Relaxed surfaces of Ag2HgSnTe2S2 (C2)

Miller indices refer to the conventional cell with roughly a = 13.4 Å, b = 6.0 Å, c = 6.0 Å, beta = 114.7°. A slab's termination, or an adsorbate's site, needn't be the most stable one. Unless it was free, the lattice is the bulk crystal's, which may come from another functional.

A (100) slab with CO added as an adsorbate (4 Ag, 1 C, 2 Hg, 1 O, 4 S, 2 Sn and 4 Te atoms), relaxed in r2SCAN+rVV10 with the first 11 atoms held:
18
Lattice="6.0218 0 0 0 6.039 0 0 0 26.7261" pbc="T T F"
Te 1.384 1.816 7.219
Ag 5.636 5.95 7.215
S 4.094 4.206 7.597
Hg 2.637 6.023 8.942
Sn 5.645 3.031 9.044
S 4.46 1.39 10.399
Te 1.221 4.468 10.801
Ag 2.975 2.601 11.964
Ag 5.986 0.532 12.262
Te 4.232 4.704 13.425
S 1.449 1.743 13.827
Sn 2.649 0.1 15.174
Hg 5.687 3.197 15.269
S 1.106 4.991 16.631
Te 4.335 1.439 16.967
Ag 2.138 2.931 17.416
C 1.184 1.8 19.005
O 1.167 1.096 19.89

A (100) slab (4 Ag, 2 Hg, 4 S, 2 Sn and 4 Te atoms), relaxed in r2SCAN+rVV10 with the first 11 atoms held:
16
Lattice="6.0218 0 0 0 6.039 0 0 0 26.7261" pbc="T T F"
Te 1.384 1.816 7.219
Ag 5.636 5.95 7.215
S 4.094 4.206 7.597
Hg 2.637 6.023 8.942
Sn 5.645 3.031 9.044
S 4.46 1.39 10.399
Te 1.221 4.468 10.801
Ag 2.975 2.601 11.964
Ag 5.986 0.532 12.262
Te 4.232 4.704 13.425
S 1.449 1.743 13.827
Sn 2.626 0.093 15.182
Hg 5.633 3.13 15.272
S 1.066 4.96 16.619
Te 4.383 1.313 17.009
Ag 2.611 3.216 16.992
